Relaxed surfaces of KInTe2 (I4/mcm)

Miller indices refer to the conventional cell with roughly a = 8.7 Å, c = 7.3 Å. A slab's termination, or an adsorbate's site, needn't be the most stable one. Unless it was free, the lattice is the bulk crystal's, which may come from another functional.

A (110) slab (6 In, 6 K and 12 Te atoms), relaxed in r2SCAN:
24
Lattice="7.1948 0 0 -3.4013 6.3401 0 0 0 34.082" pbc="T T F"
K 0.948 1.585 8.155
Te 4.546 1.585 8.657
In 5.458 3.176 10.834
In 0.232 6.334 10.834
Te 1.061 3.648 10.871
Te -2.566 5.862 10.871
Te 4.546 1.585 12.983
K 0.948 1.585 13.946
K 2.845 4.755 13.952
Te -0.752 4.755 14.893
Te 6.386 0.482 17.041
Te 2.706 2.688 17.041
In -1.698 3.171 17.041
In 0.193 6.339 17.041
Te -0.752 4.755 19.189
K 0.948 1.585 20.136
K 2.845 4.755 20.13
Te 4.546 1.585 21.099
In 5.458 3.176 23.248
Te 1.061 3.648 23.211
Te -2.566 5.862 23.211
In 0.232 6.334 23.248
Te 4.546 1.585 25.425
K 0.948 1.585 25.927

A (110) slab (6 In, 6 K and 12 Te atoms), relaxed in r2SCAN with the first 12 atoms held:
24
Lattice="7.1948 0 0 -3.4013 6.3401 0 0 0 33.1428" pbc="T T F"
Te 4.546 1.585 13.015
K 0.948 1.585 13.954
K 2.845 4.755 13.954
Te -0.752 4.755 14.893
In 3.597 0 17.041
Te 6.389 0.482 17.041
Te 2.703 2.688 17.041
In -1.701 3.17 17.041
Te -0.752 4.755 19.189
K 0.948 1.585 20.128
K 2.845 4.755 20.128
Te 4.546 1.585 21.067
K 0.948 1.585 8.225
K 2.845 4.755 8.225
Te 4.546 1.585 8.375
In 3.616 0.032 10.842
In 5.475 3.138 10.842
Te 1.117 3.637 10.869
Te -2.621 5.873 10.869
In -1.698 3.175 23.247
Te 1.081 3.658 23.178
Te -2.585 5.852 23.178
In 0.193 6.335 23.247
Te 4.546 1.585 25.322

A (100) slab (6 In, 6 K and 12 Te atoms), relaxed in r2SCAN:
24
Lattice="7.3883 0 0 0 8.7314 0 0 0 27.3287" pbc="T T F"
Te 3.694 2.791 7.742
Te 0 5.94 7.742
In 1.847 4.366 9.175
In 5.541 4.366 9.175
K 1.847 0 9.447
K 5.541 0 9.447
Te 0 2.843 10.722
Te 3.694 5.888 10.722
Te 3.694 1.541 12.172
Te 0 7.19 12.172
In 1.847 0 13.664
In 5.541 0 13.664
K 1.847 4.366 13.664
K 5.541 4.366 13.664
Te 0 1.541 15.157
Te 3.694 7.19 15.157
Te 3.694 2.843 16.606
Te 0 5.888 16.606
K 1.847 0 17.881
K 5.541 0 17.881
In 1.847 4.366 18.154
In 5.541 4.366 18.154
Te 0 2.791 19.586
Te 3.694 5.94 19.586

A (211) slab (6 In, 6 K and 12 Te atoms), relaxed in r2SCAN:
24
Lattice="7.1948 0 0 -1.5045 11.3384 0 0 0 24.1907" pbc="T T F"
K 3.082 7.63 7.857
Te 0.696 1.265 8.053
In 3.335 1.946 8.496
Te 4.473 4.342 8.457
Te -0.68 7.83 8.574
Te 2.928 10.845 9.272
K 0.901 4.753 9.526
In 0.131 10.371 9.486
K 6.224 2.087 11.222
In 5.537 7.665 11.25
Te 2.727 7.344 11.477
Te 2.649 2.569 12.017
Te -0.753 10.175 12.174
Te 6.365 5.401 12.713
In 3.555 5.079 12.94
K 2.868 10.658 12.969
In 1.765 2.373 14.705
K 0.996 7.991 14.664
Te 6.163 1.899 14.919
Te 2.577 4.915 15.617
Te 4.619 8.403 15.734
In 5.756 10.798 15.695
Te 2.705 0.141 16.138
K 6.01 5.114 16.334

A (301) slab (8 In, 8 K and 16 Te atoms), relaxed in r2SCAN:
32
Lattice="8.7314 0 0 -4.3657 11.9113 0 0 0 26.5098" pbc="T T F"
Te 6 2.621 7.792
K -0.061 5.512 8.529
Te -1.594 11.076 9.034
Te 5.775 7.326 9.134
In 4.998 4.803 9.168
In 4.329 1.379 9.737
K -0.012 1.58 9.971
Te 2.824 3.698 10.517
Te 1.596 7.736 10.546
In -0.088 9.936 11.123
K 4.401 9.924 11.285
Te 5.874 0.273 11.839
Te -1.497 4.29 11.854
In 0.023 6.58 12.567
K 4.411 6.583 12.648
Te 1.514 0.773 13.191
Te -1.514 8.828 13.319
In -0.023 3.02 13.942
K 4.32 3.017 13.862
Te 1.497 5.31 14.656
Te 2.857 9.328 14.671
K -0.035 11.588 15.225
In 4.453 11.576 15.387
Te 7.135 1.865 15.964
Te 5.907 5.903 15.993
K 0.012 8.021 16.539
In 4.402 8.221 16.773
In 3.733 4.798 17.342
Te 2.957 2.274 17.376
Te -2.772 10.436 17.476
K 0.061 4.089 17.981
Te 2.731 6.979 18.717
